Relaxed surfaces of PdReN2 (P-6m2)

Miller indices refer to the conventional cell with roughly a = 2.8 Å, c = 6.5 Å. A slab's termination, or an adsorbate's site, needn't be the most stable one. Unless it was free, the lattice is the bulk crystal's, which may come from another functional.

A (11-22) slab (16 N, 8 Pd and 8 Re atoms), relaxed in r2SCAN:
32
Lattice="4.8774 0 0 0 7.0695 0 0 0 25.1626" pbc="T T F"
N 0.022 4.116 7.252
Pd 4.841 5.957 8.096
Re 4.17 2.843 8.18
N 2.47 3.473 8.622
N 4.877 0.889 8.716
Pd 2.394 5.383 9.293
Re 1.632 1.922 9.425
N 0.038 3.062 9.945
N 2.418 0.171 10.098
Re 4.034 1.301 10.627
Pd 0.007 4.868 10.706
N 2.431 2.424 11.186
N 4.853 6.701 11.431
Re 1.613 0.715 11.93
Pd 2.428 4.271 11.959
N 4.863 1.853 12.418
N 2.424 6.117 12.745
Re 4.052 0.185 13.232
Pd 4.867 3.699 13.204
N 2.414 1.269 13.731
N 4.87 5.546 13.977
Pd 2.446 3.102 14.456
Re 1.595 6.669 14.536
N 4.857 0.729 15.065
N 2.476 4.908 15.218
Re 4.071 6.048 15.737
Pd 4.833 2.587 15.87
N 2.438 0.012 16.446
N 0.031 4.497 16.54
Re 1.731 5.127 16.983
Pd 2.403 2.013 17.067
N 2.461 3.854 17.911

A (11-22) slab (16 N, 8 Pd and 8 Re atoms), relaxed in r2SCAN:
32
Lattice="4.8774 0 0 0 7.0695 0 0 0 27.1237" pbc="T T F"
N 4.423 4.27 8.47
N 2.331 2.122 8.605
Re 3.992 2.729 9.145
Pd 4.811 6.048 9.096
N 0.061 0.898 9.755
Pd 2.543 5.297 10.344
Re 1.691 1.93 10.352
N 0.089 3.027 10.891
N 2.457 0.186 11.077
Re 4.091 1.312 11.621
Pd 0.077 4.844 11.659
N 2.482 2.43 12.151
N 0.032 6.698 12.411
Re 1.657 0.73 12.916
Pd 2.486 4.262 12.941
N 0.03 1.857 13.413
N 2.468 6.113 13.71
Re 4.096 0.17 14.208
Pd 0.047 3.708 14.183
N 2.471 1.272 14.713
N 0.043 5.54 14.972
Pd 2.515 3.126 15.465
Re 1.652 6.658 15.503
N 0.018 0.714 16.046
N 2.528 4.943 16.233
Pd 0.104 2.673 16.78
Re 4.129 6.04 16.772
N 2.499 0.002 17.368
Pd 2.372 1.922 18.028
Re 1.554 5.241 17.978
N 4.77 5.848 18.518
N 1.984 3.699 18.653

A (11-22) slab with N4Re2 beyond the crystal's formula (18 N, 7 Pd and 9 Re atoms), relaxed in r2SCAN:
34
Lattice="4.8774 0 0 0 7.0695 0 0 0 26.454" pbc="T T F"
N 4.801 3.505 6.838
Re 4.103 2.79 8.188
N 2.362 3.454 8.533
N 4.864 0.99 8.747
Re 1.625 1.915 9.406
Pd 2.411 5.334 9.361
N 0.071 3.106 9.921
N 2.436 0.17 10.106
Re 4.053 1.313 10.623
Pd 0.044 4.877 10.694
N 2.454 2.428 11.166
N 0.002 6.711 11.432
Re 1.637 0.73 11.933
Pd 2.453 4.272 11.952
N 0.001 1.857 12.421
N 2.453 6.116 12.737
Re 4.074 0.17 13.227
Pd 4.875 3.705 13.227
N 2.453 1.293 13.718
N 0.001 5.552 14.033
Pd 2.453 3.137 14.502
Re 1.637 6.679 14.521
N 0.002 0.698 15.022
N 2.454 4.981 15.288
Pd 0.044 2.532 15.76
Re 4.053 6.096 15.831
N 2.436 0.169 16.348
N 0.071 4.303 16.533
Re 1.625 5.494 17.048
Pd 2.411 2.075 17.093
N 4.864 6.419 17.707
N 2.362 3.955 17.921
Re 4.103 4.619 18.266
N 4.801 3.904 19.616

A (11-22) slab with Pd2 beyond the crystal's formula (16 N, 10 Pd and 8 Re atoms), relaxed in r2SCAN:
34
Lattice="4.8774 0 0 0 7.0695 0 0 0 26.1431" pbc="T T F"
Pd 0.21 1.218 7.791
N 2.303 4.72 7.759
Pd 2.416 6.606 8.512
Re 1.596 3.381 8.601
N 4.852 4.077 9.094
N 2.453 1.41 9.273
Pd 4.821 5.976 9.774
Re 4.07 2.42 9.883
N 2.484 3.579 10.37
N 4.877 0.723 10.639
Re 1.618 1.859 11.122
Pd 2.447 5.409 11.147
N 0.007 2.98 11.648
N 2.432 0.177 11.922
Re 4.064 1.285 12.432
Pd 0.004 4.829 12.437
N 2.436 2.421 12.909
N 4.874 6.67 13.234
Re 1.625 0.737 13.711
Pd 2.443 4.263 13.706
N 4.871 1.845 14.221
N 2.446 6.112 14.495
Re 4.056 0.163 15.021
Pd 0.008 3.682 14.996
N 2.438 1.299 15.504
N 0.045 5.513 15.773
Re 1.631 6.672 16.26
Pd 2.382 3.116 16.369
N 0.014 0.612 16.871
N 2.414 5.015 17.049
Re 4.034 5.711 17.542
Pd 4.854 2.485 17.632
Pd 2.648 0.804 18.352
N 4.741 4.372 18.384

A (11-22) slab with N2Re2 beyond the crystal's formula (16 N, 7 Pd and 9 Re atoms), relaxed in r2SCAN:
32
Lattice="4.8774 0 0 0 7.0695 0 0 0 24.8517" pbc="T T F"
Re 1.574 3.187 7.525
N 4.856 4.086 7.743
N 2.438 1.484 7.978
Re 4.058 2.482 8.556
Pd 0.026 5.931 8.573
N 2.451 3.615 9.164
N 0.003 0.753 9.301
Re 1.635 1.869 9.849
Pd 2.447 5.425 9.873
N 4.875 2.993 10.347
N 2.439 0.191 10.636
Re 4.072 1.293 11.127
Pd 4.872 4.823 11.152
N 2.447 2.415 11.64
N 0.004 6.675 11.936
Re 1.628 0.731 12.426
Pd 2.437 4.265 12.426
N 0.004 1.855 12.916
N 2.447 6.116 13.212
Re 4.072 0.168 13.725
Pd 4.872 3.708 13.7
N 2.439 1.27 14.215
N 4.875 5.538 14.504
Pd 2.447 3.106 14.979
Re 1.635 6.662 15.002
N 0.003 0.708 15.551
N 2.451 4.916 15.688
Pd 0.026 2.6 16.279
Re 4.058 6.048 16.296
N 2.438 7.047 16.874
N 4.856 4.444 17.108
Re 1.574 5.344 17.327

A (11-22) slab with N2Re2 beyond the crystal's formula (16 N, 7 Pd and 9 Re atoms), relaxed in r2SCAN:
32
Lattice="4.8774 0 0 0 7.0695 0 0 0 26.454" pbc="T T F"
N 0.474 1.641 7.532
Re 4.115 2.563 8.385
N 2.388 3.526 8.537
Re 1.71 1.947 9.315
Pd 2.431 5.345 9.352
N 0.067 3.017 10.002
N 2.4 0.184 10.064
Pd 0 4.871 10.629
Re 3.984 1.363 10.709
N 2.39 2.457 11.175
N 4.803 6.723 11.402
Re 1.555 0.739 11.915
Pd 2.383 4.285 11.966
N 4.82 1.862 12.477
N 2.37 6.129 12.737
Re 4.01 0.17 13.227
Pd 4.825 3.705 13.227
N 2.37 1.28 13.717
N 4.82 5.547 13.977
Pd 2.383 3.124 14.488
Re 1.555 6.67 14.539
N 4.803 0.686 15.052
N 2.39 4.952 15.279
Re 3.984 6.046 15.745
Pd 0 2.538 15.825
N 2.4 0.156 16.39
N 0.067 4.392 16.452
Pd 2.431 2.064 17.102
Re 1.71 5.462 17.139
N 2.388 3.884 17.917
Re 4.115 4.846 18.069
N 0.474 5.769 18.922
